Relaxed structures from a DFT study of these cases:
- a 2-atom Sb cluster on α-cristobalite SiO2(101) with 4.9 single silanols per nm²
- a single Sb adatom on α-cristobalite SiO2(101) with 4.9 single silanols per nm²
- a 3-atom Sb cluster on α-cristobalite SiO2(101) with 4.9 single silanols per nm²
- a 4-atom Sb cluster on α-cristobalite SiO2(101) with 4.9 single silanols per nm²
- a 5-atom Sb cluster on α-cristobalite SiO2(101) with 4.9 single silanols per nm²
- a 6-atom Sb cluster on α-cristobalite SiO2(101) with 4.9 single silanols per nm²

They can include metastable forms and reference structures, such as a clean host or a free molecule. Learned potentials proposed many of the starting structures, and made any amorphous part.

A slab (H16O64Sb6Si32), relaxed in PBEsol with the first 40 atoms held:
118
Lattice="12.8567 0 0 -2.0524 12.6918 0 0 0 26.8" pbc="T T F"
H 7.08 2.814 2
H 3.353 5.987 2
H -0.375 9.16 2
H 8.755 12.333 2
H 1.73 0.184 2.474
H 10.859 3.357 2.474
H 7.132 6.53 2.474
H 3.405 9.703 2.474
O 5.86 1.102 3.332
O 2.133 4.275 3.332
O 11.262 7.448 3.332
O 7.535 10.621 3.332
Si 6.589 2.542 3.355
Si 2.862 5.715 3.355
Si -0.866 8.888 3.355
Si 8.264 12.061 3.355
Si 2.254 0.294 3.843
O 9.267 0.518 3.774
Si 11.383 3.467 3.843
O 5.539 3.691 3.774
Si 7.656 6.64 3.843
O 1.812 6.864 3.774
Si 3.929 9.813 3.843
O 10.941 10.037 3.774
O 0 2.816 3.898
O 9.129 5.989 3.898
O 5.402 9.162 3.898
O 1.675 12.335 3.898
Si 5.232 0.017 4.345
O 2.383 1.84 4.29
Si 1.505 3.19 4.345
O 11.512 5.013 4.29
Si 10.634 6.363 4.345
O 7.785 8.186 4.29
Si 6.907 9.536 4.345
O 4.058 11.359 4.29
O 7.806 2.578 4.414
O 4.078 5.75 4.414
O 0.351 8.923 4.414
O 9.48 12.096 4.414
Si 9.107 1.717 4.869
O 10.412 2.676 4.882
Si 5.377 4.891 4.868
O 6.688 5.843 4.881
Si 1.657 8.067 4.864
O 2.961 9.025 4.879
Si 10.782 11.236 4.867
O -0.77 12.195 4.88
O 5.27 0.668 5.826
O 1.493 3.831 5.836
O 6.951 10.181 5.828
O 10.648 6.955 5.856
O 8.919 1.144 6.381
O 5.144 4.345 6.38
O 1.485 7.52 6.38
O 10.597 10.655 6.372
O 5.545 8.452 7.234
O 1.721 11.693 7.215
Si 4.579 0.412 7.262
O 0.026 2.198 7.293
Si 0.836 3.611 7.301
Si 10.005 6.742 7.326
Si 6.281 9.901 7.269
O 9.176 5.343 7.369
O 3.562 1.625 7.591
O 8.996 7.978 7.628
O 5.212 11.081 7.584
O -0.161 4.835 7.667
Si 9.37 1.324 7.936
Si 5.631 4.507 7.926
Si 1.968 7.754 7.918
Si 11.068 10.884 7.916
O 7.097 3.848 8.108
O 10.847 0.727 8.215
O 3.438 7.132 8.185
O -0.315 10.271 8.191
O 2.097 9.323 8.308
O -1.664 12.457 8.27
O 5.738 0.412 8.403
Si 12.398 1.137 8.434
O 9.46 2.882 8.369
O 2.019 3.617 8.411
O 5.783 6.061 8.371
Si 4.995 7.476 8.426
O 7.431 9.973 8.413
Si 1.231 10.687 8.404
Si 8.623 4.268 8.454
O 11.156 6.779 8.466
Si 4.984 12.194 8.745
Si 3.316 2.717 8.772
Si -0.337 5.963 8.839
Si 8.752 9.098 8.781
O 8.324 0.489 8.87
O 4.596 3.711 8.895
O 0.912 6.995 8.873
O 10.021 10.105 8.886
O 1.476 11.432 9.847
O -0.214 1.776 9.918
O 8.824 4.955 9.926
O 5.248 8.239 9.858
H 0.728 1.944 10.144
H 3.193 1.004 10.225
O 2.931 1.944 10.163
H 6.178 8.212 10.172
O 8.367 8.378 10.202
H 4.88 10.499 10.216
H 2.404 11.383 10.165
O 4.606 11.438 10.153
O -0.402 5.346 10.333
H 8.789 7.518 10.383
H 11.734 4.737 10.573
H 8.816 4.319 10.676
Sb 8.14 1.865 12.189
Sb 7.334 11.959 12.156
Sb 10.709 3.023 12.741
Sb 11.92 0.414 12.765
Sb 8.986 2.268 14.878
Sb 8.117 12.326 14.884

A slab (H16O64Sb6Si32), relaxed in rev-vdW-DF2 with the first 40 atoms held:
118
Lattice="12.8567 0 0 -2.0524 12.6918 0 0 0 26.8" pbc="T T F"
H 7.08 2.814 2
H 3.353 5.987 2
H -0.375 9.16 2
H 8.755 12.333 2
H 1.73 0.184 2.474
H 10.859 3.357 2.474
H 7.132 6.53 2.474
H 3.405 9.703 2.474
O 5.86 1.102 3.332
O 2.133 4.275 3.332
O 11.262 7.448 3.332
O 7.535 10.621 3.332
Si 6.589 2.542 3.355
Si 2.862 5.715 3.355
Si -0.866 8.888 3.355
Si 8.264 12.061 3.355
Si 2.254 0.294 3.843
O 9.267 0.518 3.774
Si 11.383 3.467 3.843
O 5.539 3.691 3.774
Si 7.656 6.64 3.843
O 1.812 6.864 3.774
Si 3.929 9.813 3.843
O 10.941 10.037 3.774
O 0 2.816 3.898
O 9.129 5.989 3.898
O 5.402 9.162 3.898
O 1.675 12.335 3.898
Si 5.232 0.017 4.345
O 2.383 1.84 4.29
Si 1.505 3.19 4.345
O 11.512 5.013 4.29
Si 10.634 6.363 4.345
O 7.785 8.186 4.29
Si 6.907 9.536 4.345
O 4.058 11.359 4.29
O 7.806 2.578 4.414
O 4.078 5.75 4.414
O 0.351 8.923 4.414
O 9.48 12.096 4.414
Si 9.106 1.714 4.873
O 10.414 2.676 4.893
Si 5.375 4.888 4.872
O 6.689 5.843 4.892
Si 1.654 8.063 4.869
O 2.963 9.024 4.889
Si 10.781 11.234 4.872
O -0.767 12.194 4.89
O 5.265 0.676 5.828
O 1.5 3.847 5.834
O 6.95 10.186 5.832
O 10.652 6.972 5.855
O 8.905 1.122 6.377
O 5.136 4.317 6.377
O 1.469 7.492 6.377
O 10.581 10.641 6.374
O 5.557 8.444 7.245
O 1.746 11.678 7.23
Si 4.581 0.414 7.27
O 0.058 2.18 7.28
Si 0.842 3.613 7.299
Si 10.009 6.749 7.326
Si 6.284 9.902 7.277
O 9.2 5.332 7.358
O 3.546 1.614 7.612
O 8.985 7.974 7.641
O 5.203 11.075 7.6
O -0.177 4.821 7.672
Si 9.396 1.295 7.924
Si 5.66 4.474 7.914
Si 1.986 7.712 7.91
Si 11.091 10.859 7.91
O 7.128 3.797 8.063
O 3.457 7.065 8.135
O -0.294 10.213 8.14
O 10.875 0.671 8.16
O 9.515 2.859 8.349
O 5.835 6.034 8.345
O 2.14 9.287 8.291
O -1.612 12.436 8.265
O 5.749 0.431 8.408
Si 12.421 1.106 8.409
O 2.03 3.634 8.412
Si 8.651 4.235 8.426
Si 5.009 7.432 8.41
O 7.435 9.977 8.427
Si 1.249 10.641 8.393
O 11.164 6.791 8.469
Si 3.321 2.726 8.786
Si -0.338 5.955 8.848
Si 8.759 9.102 8.798
Si 4.989 12.201 8.757
O 8.348 0.479 8.877
O 4.625 3.695 8.901
O 0.931 6.967 8.884
O 10.04 10.099 8.896
O -0.248 1.758 9.899
O 8.823 4.914 9.912
O 5.211 8.167 9.868
O 1.443 11.36 9.859
H 0.677 1.942 10.167
O 2.93 1.982 10.195
H 6.117 8.119 10.235
O 8.389 8.389 10.231
H 2.348 11.301 10.227
O 4.611 11.46 10.177
H 3.221 1.059 10.309
O -0.419 5.328 10.343
H 4.908 10.534 10.275
H 8.865 7.568 10.453
H 11.712 4.722 10.568
H 8.777 4.285 10.661
Sb 7.427 11.797 12.102
Sb 8.198 1.718 12.176
Sb 12.027 0.255 12.758
Sb 10.786 2.884 12.765
Sb 9.037 2.086 14.901
Sb 8.193 12.121 14.87
